Relaxed structures: amorphous Zr55Bi45 oxide

A learned potential made each cell by melting and quenching, and DFT then relaxed it at 0 K.

A cell of the glass, with its volume free (Bi16O64Zr20), relaxed in r2SCAN+rVV10:
100
Lattice="11.3548 0 0 0 11.3548 0 0 0 11.3548" pbc="T T T"
Zr 4.993 5.069 0.029
Zr 9.498 10.327 -0.001
O 9.636 3.13 0.091
O 7.227 10.851 0.069
Bi 11.285 7.716 0.306
O 2.42 11.152 0.426
O 9.128 8.449 0.775
O 6.551 6.245 0.906
Bi 3.671 2.268 1.198
Bi 3.799 9.64 1.189
O 5.533 3.449 1.302
Bi 8.555 6.114 1.499
O 9.707 0.278 1.624
O 0.224 2.184 1.633
O 4.02 6.094 1.565
O 0.206 9.482 1.585
Zr 0.812 0.175 1.762
Zr 9.423 2.387 2.011
O 4.911 0.036 2.109
O 5.811 8.842 2.052
O 8.231 4.088 2.312
O 2.602 3.851 2.449
Bi 7.001 10.678 2.44
O 7.542 1.568 2.492
O 1.073 7.198 2.626
Zr 5.597 7 2.729
O 2.301 1.265 2.885
O 2.641 9.978 2.93
Zr 2.513 5.82 3.007
Zr 6.458 3.18 3.134
O 7.711 6.863 3.307
Zr 1.036 2.894 3.496
O 3.736 7.49 3.553
Zr 0.967 8.989 3.558
O 5.774 5.092 3.719
O 0.315 11.114 3.706
O 0.662 4.862 3.764
O 10.257 2.695 3.888
O 4.86 2.255 3.957
Bi 3.886 0.305 4.154
O 6.232 10.794 4.555
Bi 9.771 11.087 4.71
O 10.791 9.08 4.916
O 7.54 3.535 4.952
Zr 7.273 5.64 5.027
O 2.894 5.623 5.092
O 5.913 7.517 5.096
O 1.966 2.657 5.312
O 9.309 5.419 5.267
O 1.833 8.407 5.432
Bi 11.342 6.096 5.455
Zr 3.676 7.588 5.583
Bi 3.822 3.715 5.808
Zr 9.504 3.226 5.911
O 10.706 1.229 6.027
Bi 6.44 9.404 6.112
O 4.322 9.527 6.075
O 8.335 1.451 6.335
O 1.952 11.023 6.347
O 6.007 5.201 6.558
O 11.198 4.4 6.807
Zr 0.443 9.487 6.846
O 9.62 10.178 6.81
Bi 1.123 1.526 7.174
Bi 6.73 2.668 7.165
O 4.065 1.435 7.256
O 8.437 3.911 7.493
O 3.725 6.914 7.511
O 11.243 7.694 7.488
Zr 3.672 10.855 7.643
Zr 9.304 0.488 8.017
O 3.758 4.076 8.014
Bi 9.013 7.811 8.145
O 2.188 9.216 8.317
O 0.122 11.042 8.341
O 10.395 2.19 8.401
Zr 5.371 5.816 8.35
O 6.683 7.384 8.518
O 5.365 10.054 8.495
O 7.291 1.133 8.618
Bi 10.805 4.829 8.986
O 2.655 0.386 9.162
Zr 2.553 7.302 9.21
Zr 3.379 2.5 9.283
O 8.378 9.511 9.354
O 1.165 5.992 9.487
O 6.039 4.516 9.704
O 9.601 6.495 9.668
O 1.352 2.637 9.791
Bi 6.389 9.011 10.022
Zr 1.399 10.347 10.025
O 9.273 0.62 10.079
O 4.27 6.594 10.06
O 10.924 9.216 10.2
O 4.865 1.559 10.328
Zr 10.891 1.991 10.409
Bi 6.983 1.582 10.679
O 2.082 8.497 10.846
O 3.468 3.809 10.909
O 0.093 0.176 11.121

A cell of the glass, with its volume free (Bi16O64Zr20), relaxed in r2SCAN+rVV10:
100
Lattice="11.2646 0 0 0 11.2646 0 0 0 11.2646" pbc="T T T"
O 4.417 4.699 0.002
O 1.221 5.544 0.123
Zr 4.099 10.469 0.116
O 5.131 8.675 0.202
Zr 1.718 7.482 0.66
Zr 6.985 1.974 0.757
Bi 7.164 8.082 0.864
O 2.56 9.357 0.916
O 6.903 4.164 1.018
O 2.765 0.813 1.164
O 4.959 2.298 1.301
Zr 0.871 3.335 1.274
O 9.67 11.11 1.349
O 8.697 6.522 1.383
O 8.825 2.553 1.468
O 10.683 4.587 1.785
Bi 1.059 10.898 1.833
Bi 4.495 4.804 2.105
O 2.984 6.405 2.114
Zr 8.64 4.592 2.177
O 4.796 10.601 2.308
O 2.642 3.495 2.483
O 5.845 7.174 2.455
O 7.088 0.917 2.588
O 0.348 1.786 2.554
O 0.835 8.047 2.606
Bi 9.933 8.636 2.556
Bi 3.758 1.437 2.892
Bi 3.872 8.324 3.048
Bi 9.497 1.325 3.086
O 7.668 9.136 3.072
Zr 6.384 10.575 3.494
O 7.512 5.38 3.708
O 2.18 10.94 3.685
O 10.578 10.281 3.856
O 9.122 3.458 3.956
Bi 1.183 6.171 3.993
Zr 7.128 7.353 4.26
O 9.299 7.47 4.307
O 5.431 8.708 4.555
O 2.906 7.234 4.778
Bi 0.933 9.981 5.187
O 5.973 0.032 5.326
Bi 1.714 2.499 5.368
Zr 8.137 4.281 5.518
O 1.727 4.706 5.543
O 6.281 3.203 5.734
O 6.926 6.092 6.021
O 0.571 7.1 5.988
O 7.421 8.769 5.951
O 0.529 0.607 6.111
O 3.58 1.849 6.315
O 9.772 5.317 6.326
O 3.433 9.605 6.341
Zr 5.529 1.521 6.555
Bi 9.36 7.63 6.555
Zr 5.57 9.326 6.646
Bi 9.68 0.612 6.732
O 8.878 2.844 6.813
Zr 2.536 7.711 6.809
O 0.561 3.09 7.024
Bi 5.191 5.127 6.989
Zr 0.385 5.181 7.146
O 10.259 9.696 7.216
O 4.599 7.577 7.348
O 5.118 11.12 7.827
O 7.264 1.058 7.876
O 2.23 6.024 7.944
O 1.478 8.922 8.076
Bi 2.899 10.862 8.13
O 6.797 4.271 8.159
O 10.59 6.971 8.587
O 6.414 9.049 8.644
O 10.082 1.471 8.668
Zr 8.203 2.779 8.726
O 3.584 3.487 8.852
Bi 0.941 2.292 9.129
O 4.868 5.735 9.083
Zr 10.988 9.062 9.108
O 0.448 4.445 9.151
Zr 7.017 10.879 9.337
O 3.771 9.514 9.524
Zr 4.94 7.77 9.586
O 8.948 10.129 9.69
Zr 2.705 5.158 9.802
O 3.517 0.711 10.016
O 8.535 4.303 10.035
O 0.366 10.733 10.043
O 6.103 2.727 10.137
Zr 6.461 4.832 10.252
O 8.148 1.333 10.365
O 3.083 7.104 10.423
Bi 10.368 5.829 10.521
O 6.694 6.821 10.468
Zr 4.077 2.506 10.568
Zr 9.968 0.441 10.746
O 2.207 3.284 10.924
O 11.249 8.034 10.991
O 6.054 0.029 11.056
O 11.136 2.152 11.086

A cell of the glass, with its volume free (Bi16O62Zr19), relaxed in r2SCAN+rVV10:
97
Lattice="11.3232 0 0 0 11.3232 0 0 0 11.3232" pbc="T T T"
O 11.031 8.43 0.141
Bi 5.886 7.956 0.236
O 1.692 10.637 0.41
O 6.986 0.464 0.473
O 10.067 5.265 0.636
Bi 10.383 10.465 0.684
O 1.236 6.494 0.763
O 7.697 7.011 0.966
Bi 5.299 2.251 1.087
O 1.37 4.056 1.236
Zr 1.576 8.479 1.174
O 3.391 1.485 1.671
O 4.082 4.164 1.684
O 8.681 9.493 1.683
O 4.884 6.827 1.814
O 9.224 0.773 2.116
O 6.897 4.193 2.056
Zr 2.254 0.008 2.45
Zr 0.1 5.447 2.371
O 3.108 9.278 2.385
Zr 7.495 11.063 2.449
O 0.565 9.998 2.467
O 0.969 1.652 2.805
Zr 2.398 3.24 2.75
O 10.172 3.644 2.792
O 6.405 9.048 2.835
O 5.974 1.261 2.868
Zr 8.253 7.755 2.889
O 0.628 7.478 3.051
Zr 5.195 5.128 3.195
O 9.53 6.122 3.162
Zr 4.486 8.193 3.357
Zr 8.355 4.297 3.528
Zr 10.259 1.753 3.627
O 1.314 4.591 3.741
O 6.978 6.449 3.896
O 4.128 3.271 4.013
O 4.135 6.44 4.214
Zr 0.187 9.103 4.247
O 2.782 0.241 4.331
O 8.42 2.426 4.308
O 9.423 8.651 4.319
O 7.774 11.059 4.492
O 10.707 11.123 4.478
O 6.358 4.201 4.802
Bi 5.709 2.086 4.899
O 4.45 9.543 4.869
O 10.928 2.532 5.496
O 8.78 4.852 5.505
O 1.77 9.232 5.488
Bi 1.842 2.166 5.689
Bi 6.455 9.283 5.701
Bi 10.337 6.324 5.786
Zr 9.287 10.515 5.792
Zr 6.95 5.784 6.117
Zr 3.299 10.637 6.161
O 5.768 7.377 6.412
O 3.823 1.35 6.517
O 10.703 9.072 6.509
O 1.5 6.684 6.576
O 1.347 0.396 6.814
O 8.558 6.985 6.912
Bi 9.555 3.013 7.028
O 5.345 10.577 7.025
O 9.76 0.631 7.058
O 10.834 4.801 7.223
O 7.949 9.885 7.322
Zr 1.163 8.537 7.411
O 2.069 3.322 7.526
O 6.169 5.106 7.789
O 2.937 9.452 7.907
Zr 1.427 5.254 7.975
Zr 11.301 0.458 8.368
Bi 5.023 6.776 8.508
Bi 8.829 8.279 8.632
Bi 3.64 2.175 8.705
O 0.456 7.138 8.815
O 7.026 1.487 8.934
O 10.686 2.366 8.885
O 3.232 5.517 8.897
O 0.658 9.969 9.026
Bi 6.277 10.76 8.959
O 1.823 1.081 9.399
O 6.833 8.171 9.362
O 4.269 0.059 9.687
O 9.122 6.357 9.784
O 0.754 4.779 9.933
Zr 2.558 10.273 9.908
O 9.583 11.254 9.952
Bi 8.38 1.579 10.516
O 2.965 3.206 10.588
O 5.551 6.051 10.609
Zr 11.03 6.512 10.585
Bi 0.832 2.805 10.781
O 2.934 8.492 10.882
Bi 7.987 5.208 11.215
Bi 3.196 5.332 11.18

A cell of the glass, with its volume free (Bi16O64Zr20), relaxed in r2SCAN+rVV10:
100
Lattice="11.4092 0 0 0 11.4092 0 0 0 11.4092" pbc="T T T"
O 5.043 6 0.084
O 7.068 3.54 0.201
O 11.081 8.336 0.448
O 2.078 5.666 0.502
Zr 5.449 2.264 0.601
O 7.067 0.902 1.005
O 9.418 2.701 1.041
O 7.824 6.315 1.146
Bi 0.064 3.516 1.187
O 4.812 8.74 1.34
Zr 3.746 4.903 1.423
Zr 5.493 10.76 1.592
O 2.093 8.402 1.653
Bi 0.311 9.842 1.81
O 9.52 9.769 2.051
O 5.277 3.711 2.307
Bi 8.041 4.06 2.336
O 4.824 1.235 2.364
O 2.29 3.644 2.397
Bi 8.719 0.478 2.607
O 0.078 2.046 2.753
O 4.043 6.313 2.864
Bi 7.694 7.706 2.868
Zr 3.598 8.383 3.049
O 6.998 10.538 3.018
Bi 2.224 1.57 3.145
O 4.298 10.255 3.389
O 7.446 2.263 3.477
O 9.902 4.101 3.666
O 0.543 9.171 3.845
O 7.111 5.848 3.895
Zr 5.513 2.361 4.015
Bi 1.516 5.533 4.013
O 5.678 8.058 4.086
O 9.342 7.719 4.354
O 9.421 0.763 4.725
Zr 5.153 5.945 4.747
O 3.497 2.278 4.849
Zr 6.082 9.96 4.809
O 1.009 0.979 4.895
Zr 10.66 2.52 4.873
O 2.929 7.72 4.88
O 3.3 4.971 5.002
O 0.922 3.751 5.168
O 5.806 0.655 5.319
O 5.764 3.954 5.323
Zr 10.948 8.408 5.283
Bi 8.966 5.474 5.37
O 0.144 6.4 5.478
O 7.808 9.721 5.76
O 9.508 3.553 6.248
O 4.72 9.658 6.335
Bi 3.912 0.257 6.429
Zr 2.617 3.574 6.409
O 5.159 6.733 6.545
Bi 8.8 0.044 6.647
O 10.609 10.159 6.573
Zr 0.761 0.238 6.699
O 10.694 1.54 6.907
Bi 3.456 7.971 6.953
O 0.708 8.208 7.109
O 7.591 5.018 7.255
O 2.278 5.376 7.402
Bi 6.26 3.336 7.488
O 9.835 6.271 7.466
O 1.756 1.961 7.596
O 4.142 3.45 7.714
Zr 0.461 6.168 7.685
O 2.144 10.384 7.687
Bi 7.835 8.121 8.036
O 4.629 0.567 8.347
Zr 9.306 4.413 8.299
O 11.377 4.204 8.415
O 7.22 10.117 8.464
Zr 0.172 9.305 8.756
O 0.15 0.06 8.872
Zr 0.088 2.15 8.99
O 9.625 8.886 9.069
O 9.451 2.495 9.249
O 5.907 4.635 9.255
O 0.517 7.182 9.439
Bi 3.814 4.878 9.548
O 4.382 9.706 9.678
Zr 5.998 11.109 9.661
Bi 2.764 11.186 9.709
O 6.757 7.435 9.842
O 6.686 1.597 9.888
O 8.832 5.256 10.004
O 3.326 7.359 10.087
O 1.501 9.514 10.318
Zr 7.079 5.5 10.838
Zr 5.062 8.123 10.836
Zr 8.451 1.74 10.908
O 0.615 2.338 10.899
O 9.244 11.329 10.968
Zr 1.573 7.483 11.168
O 3.976 3.434 11.252
Bi 8.934 9.231 11.321
O 6.523 9.841 11.296
O 4.64 0.396 11.35

A cell of the glass, with its volume free (Bi16O62Zr19), relaxed in r2SCAN+rVV10:
97
Lattice="11.3299 0 0 0 11.3299 0 0 0 11.3299" pbc="T T T"
Zr 9.834 8.918 0.088
O 7.612 9.034 0.285
O 1.346 2.581 0.406
Zr 2.684 0.764 0.558
Zr 5.634 9.468 0.601
Bi 2.13 7.24 0.66
O 4.482 11.134 0.732
O 0.721 5.7 1.017
O 4.766 7.801 1.137
Bi 5.553 1.938 1.339
Zr 2.697 3.783 1.527
O 1.537 10.744 1.452
O 4.872 3.941 1.625
O 7.433 5.307 1.603
Zr 5.425 5.935 1.592
O 9.967 10.316 1.566
O 9.703 7.613 1.661
O 3.331 5.772 2.017
O 3.396 1.887 2.233
O 1.708 7.759 2.692
O 6.08 9.852 2.718
O 9.862 4.405 2.874
Bi 11.14 6.543 2.934
Zr 0.125 10.845 2.857
O 0.228 1.46 3.069
Bi 8.542 9.154 3.108
O 7.289 2.629 3.175
O 1.579 4.041 3.237
O 5.442 6.322 3.625
Bi 7.907 4.654 3.71
Zr 11.119 3.245 3.86
Zr 3.189 6.449 3.932
Bi 4.622 10.117 4.168
O 9.638 11.08 4.166
O 10.313 8.444 4.287
O 7.699 7.615 4.555
O 3.996 8.145 4.71
O 1.029 10.569 4.689
Bi 7.773 1.382 4.846
Bi 2.329 1.207 4.99
O 9.427 2.673 5.141
O 1.504 6.421 5.087
O 3.762 5.204 5.464
Zr 5.964 7.338 5.515
O 0.242 3.966 5.692
O 5.926 9.635 5.723
Zr 10.67 10.944 5.934
O 9.176 5.581 5.993
Zr 9.373 7.678 6.027
O 6.376 2.527 6.099
O 6.313 5.393 6.136
O 0.563 1.375 6.24
O 2.994 2.959 6.302
Zr 1.911 4.863 6.514
Bi 1.518 8.276 6.51
O 9.209 9.672 6.624
O 3.192 0.206 6.678
Zr 4.957 3.881 6.704
O 11.015 7.515 7.066
O 9.519 0.859 7.193
Zr 10.601 2.772 7.211
O 7.636 7.357 7.234
Zr 7.918 5.252 7.496
O 4.961 7.832 7.455
O 2.103 6.555 7.659
O 0.158 10.239 7.783
Bi 5.02 10.01 7.902
O 8.827 3.421 7.981
O 0.917 3.887 8.07
Bi 2.594 1.676 8.193
O 3.836 4.793 8.226
O 4.645 2.313 8.429
O 6.323 4.161 8.4
Bi 7.099 2.05 8.527
O 7.145 10.084 8.46
O 2.529 8.905 8.591
Zr 9.148 10.553 8.559
Bi 3.684 7.03 9.004
O 11.062 2.152 9.352
Bi 7.209 7.942 9.377
O 9.235 8.639 9.442
O 8.334 5.833 9.497
Zr 1.048 9.907 9.541
O 8.435 0.795 9.846
O 2.248 0.103 9.982
Zr 4.662 3.936 9.989
O 5.069 9.128 9.987
O 10.523 10.659 10.245
Bi 0.477 4.123 10.329
O 6.655 2.958 10.693
O 5.759 5.538 10.827
O 2.901 4.714 10.854
O 0.466 8.444 10.912
Zr 7.828 4.629 11.017
Bi 10.038 1.435 11.081
O 4.024 2.297 11.073
O 9.56 3.664 11.133

A cell of the glass, with its volume free (Bi16O64Zr20), relaxed in r2SCAN+rVV10:
100
Lattice="11.3548 0 0 0 11.3548 0 0 0 11.3548" pbc="T T T"
O 8.851 10.528 0.028
O 8.164 1.679 0.074
O 10.388 3.952 0.071
O 7.243 8.312 0.215
O 2.583 8.09 0.343
O 1.613 5.313 0.537
Zr 9.379 8.529 0.484
O 2.178 2.717 0.666
O 3.988 0.495 0.819
O 10.61 1.158 0.921
Bi 5.094 9.877 1.012
Zr 6.864 6.44 1.073
Bi 1.84 0.538 1.174
Zr 1.059 7.221 1.294
O 11.264 8.933 1.41
Zr 8.725 0.426 1.719
Bi 6.059 2.957 1.714
Bi 0.704 3.825 1.796
O 8.744 7.041 1.927
O 7.343 4.65 2.001
O 6.81 10.459 2.301
O 9.109 9.628 2.386
O 6.014 7.523 2.546
O 11.271 5.984 2.71
O 1.583 10.45 2.912
O 7.215 1.534 2.962
O 2.092 1.596 3.133
O 2.076 7.377 3.115
O 4.774 3.69 3.174
Bi 9.193 5.348 3.299
Zr 11.012 9.952 3.265
O 4.249 10.668 3.291
O 10.018 0.414 3.393
Zr 7.613 8.615 3.392
O 1.845 4.394 3.621
Zr 5.984 0.135 4
Bi 3.961 8.029 4.058
O 8.163 6.809 4.438
Zr 2.772 0.021 4.528
Zr 3.353 3.275 4.454
Zr 1.101 6.128 4.505
O 11.065 8.362 4.535
Bi 0.117 1.843 4.638
O 6.107 9.427 4.579
O 4.506 1.418 4.756
O 3.413 6.181 5.156
O 8.537 9.265 5.178
O 0.564 11.079 5.199
O 10.52 5.811 5.325
O 2.749 9.375 5.271
O 2.087 1.839 5.614
O 6.521 0.314 6.023
Zr 9.378 7.497 6.056
Zr 0.884 9.19 6.101
O 4.318 3.646 6.182
O 1.3 4.594 6.153
O 8.609 4.411 6.409
Bi 6.477 5.06 6.376
O 1.274 7.186 6.389
Zr 6.901 9.622 6.508
O 10.75 2.592 6.617
O 3.612 0.003 6.851
Zr 4.945 1.725 6.942
O 7.585 7.591 6.984
Zr 10.814 4.623 7.103
O 5.134 8.924 7.096
O 10.42 8.954 7.117
Bi 8.614 2.301 7.246
Bi 2.836 5.767 7.175
O 6.479 3.17 7.433
Bi 1.782 0.886 7.935
O 1.516 9.874 7.887
O 9.972 6.44 7.995
Zr 3.634 9.538 8.247
O 5.77 5.663 8.339
O 3.51 2.167 8.453
O 2.8 7.685 8.473
O 7.376 9.955 8.502
O 6.028 1.056 8.768
O 9.436 3.652 8.87
O 0.497 5.003 8.906
Bi 11.217 8.087 8.909
O 9.291 0.984 9.029
Bi 7.107 7.842 9.268
O 3.136 11.145 9.526
O 0.739 2.119 9.775
Bi 6.424 4.199 9.774
O 9.295 8.497 9.764
Zr 7.716 0.016 9.889
O 4.813 8.707 9.947
Bi 2.188 3.741 10.118
Zr 9.991 5.355 10.074
Zr 4.548 1.108 10.187
Bi 3.675 6.926 10.337
O 8.097 5.847 10.545
Zr 10.148 2.099 10.56
O 4.69 3.085 10.613
O 6.035 11.185 10.998
O 5.5 5.684 11.192
O 10.797 6.927 11.186
